Relaxed structures: AsTe2

One point defect at a time was put into AsTe2: As vacancy (site 1 of 2); Te vacancy (site 1 of 4). The perfect cell has 36 atoms. Its lattice was held, and the atoms relaxed.

A neutral As vacancy (site 1 of 2) in AsTe2 (P21), 36-atom cell, relaxed in r2SCAN+D3(BJ):
35
Lattice="8.8107 0 -4.4762 5.1146 0 8.475 0 -11.2756 0" pbc="T T T"
Te 9.117 -7.981 -3.762
Te 5.827 -8.357 -2.251
Te 5.789 -5.758 -1.456
Te 7.742 -2.501 -1.453
As 9.999 -8.058 -1.22
As 7.588 -11.241 -0.903
Te 9.626 -5.529 -0.732
As 2.62 -8.045 -0.594
Te 3.085 -5.492 -0.471
Te 5.1 -11.122 0.101
As 4.916 -2.391 0.66
As 7.444 -5.696 0.771
Te 9.173 -11.243 1.261
Te 7.3 -8.238 1.316
Te 1.567 -11.129 1.412
Te 10.079 -2.59 1.619
Te 2.448 -2.467 1.68
Te 11.313 -7.951 2.094
Te 3.795 -8.11 2.606
Te 12.13 -5.404 2.668
Te 6.487 -2.534 2.842
Te 4.687 -5.518 2.981
As 6.235 -11.274 3.431
As 9.006 -8.073 3.417
Te 8.789 -5.51 3.858
Te 11.454 -11.117 4.268
Te 3.813 -11.19 4.538
As 11.317 -2.393 4.811
As 6.363 -5.624 5.075
As 3.725 -2.493 5.076
Te 7.917 -11.138 5.521
Te 6.187 -8.171 5.626
Te 8.8 -2.457 5.79
Te 5.291 -2.56 7.251
As 5.133 -11.247 7.716

A neutral As vacancy (site 1 of 2) in AsTe2 (P21), 36-atom cell, relaxed in rVV10:
35
Lattice="8.9163 0 -4.3181 5.2897 0 8.3996 0 -11.5561 0" pbc="T T T"
Te 9.194 -8.268 -3.47
Te 5.762 -8.546 -2.087
Te 5.824 -5.846 -1.359
Te 7.836 -2.626 -1.369
As 7.758 -11.548 -0.93
As 10.213 -8.238 -0.849
Te 9.777 -5.622 -0.606
As 2.673 -8.23 -0.44
Te 3.021 -5.575 -0.371
Te 5.193 -11.361 0.149
As 4.985 -2.454 0.558
As 7.536 -5.848 0.989
Te 9.359 -11.496 1.335
Te 1.608 -11.394 1.418
Te 7.461 -8.504 1.383
Te 10.264 -2.652 1.645
Te 2.473 -2.554 1.686
Te 11.608 -8.19 2.227
Te 3.936 -8.313 2.627
Te 12.4 -5.527 2.721
Te 6.627 -2.652 2.819
Te 4.799 -5.615 2.974
As 6.466 0 3.289
As 9.221 -8.286 3.599
Te 8.963 -5.617 3.858
Te 11.696 -11.369 4.32
Te 3.967 -11.407 4.462
As 11.556 -2.467 4.722
As 3.853 -2.522 4.851
As 6.473 -5.756 5.16
Te 8.128 -11.403 5.502
Te 6.392 -8.408 5.603
Te 8.981 -2.546 5.782
Te 5.457 -2.659 7.13
As 5.341 -11.536 7.558

A neutral Te vacancy (site 1 of 4) in AsTe2 (P21), 36-atom cell, relaxed in r2SCAN+D3(BJ):
35
Lattice="8.8107 0 -4.4762 5.1146 0 8.475 0 -11.2756 0" pbc="T T T"
As 8.862 -6.011 -3.684
Te 5.126 -8.206 -1.836
Te 6.023 -5.622 -1.618
Te 7.75 -2.542 -1.565
As 7.537 -11.271 -0.972
As 2.628 -8.053 -0.81
Te 10.043 -5.509 -0.5
As 10.466 -8.043 -0.381
Te 2.407 -5.529 -0.256
Te 5.074 -11.151 0.09
As 7.573 -5.599 0.569
As 4.903 -2.425 0.586
Te 9.12 -11.189 1.204
Te 7.369 -8.138 1.169
Te 1.589 -11.136 1.333
Te 10.021 -2.498 1.49
Te 2.424 -2.453 1.625
Te 11.452 -8.101 2.205
Te 3.868 -8.102 2.678
Te 4.784 -5.495 2.812
Te 12.427 -5.487 2.787
Te 6.482 -2.521 2.769
As 8.933 -8.049 3.327
As 6.28 -11.258 3.355
Te 8.861 -5.484 3.835
Te 11.445 -11.123 4.263
Te 3.837 -11.152 4.443
As 11.304 -2.413 4.718
As 6.426 -5.556 4.934
As 3.693 -2.425 4.962
Te 7.91 -11.193 5.492
Te 6.238 -8.124 5.46
Te 8.827 -2.498 5.787
Te 5.241 -2.47 7.149
As 5.085 -11.185 7.659

A neutral Te vacancy (site 1 of 4) in AsTe2 (P21), 36-atom cell, relaxed in rVV10:
35
Lattice="8.9163 0 -4.3181 5.2897 0 8.3996 0 -11.5561 0" pbc="T T T"
As 8.877 -6.087 -3.382
Te 5.143 -8.418 -1.71
Te 6.081 -5.758 -1.52
Te 7.897 -2.675 -1.506
As 7.751 -0.028 -0.994
As 2.601 -8.223 -0.596
Te 10.168 -5.667 -0.42
As 10.624 -8.262 -0.239
Te 2.401 -5.6 -0.173
Te 5.218 -11.417 0.128
As 5.023 -2.501 0.496
As 7.643 -5.784 0.762
Te 9.333 -11.463 1.281
Te 1.681 -11.379 1.316
Te 7.519 -8.426 1.264
Te 10.227 -2.583 1.553
Te 2.492 -2.506 1.62
Te 11.674 -8.299 2.407
Te 4.011 -8.316 2.64
Te 4.879 -5.598 2.801
Te 12.62 -5.586 2.843
Te 6.644 -2.639 2.775
As 6.504 -11.543 3.236
As 9.06 -8.263 3.565
Te 8.996 -5.595 3.893
Te 11.72 -11.357 4.31
Te 3.989 -11.386 4.385
As 11.563 -2.462 4.615
As 3.834 -2.481 4.765
As 6.489 -5.678 5.047
Te 8.128 -11.443 5.484
Te 6.37 -8.351 5.493
Te 9.034 -2.564 5.775
Te 5.424 -2.571 7.051
As 5.324 -11.47 7.469
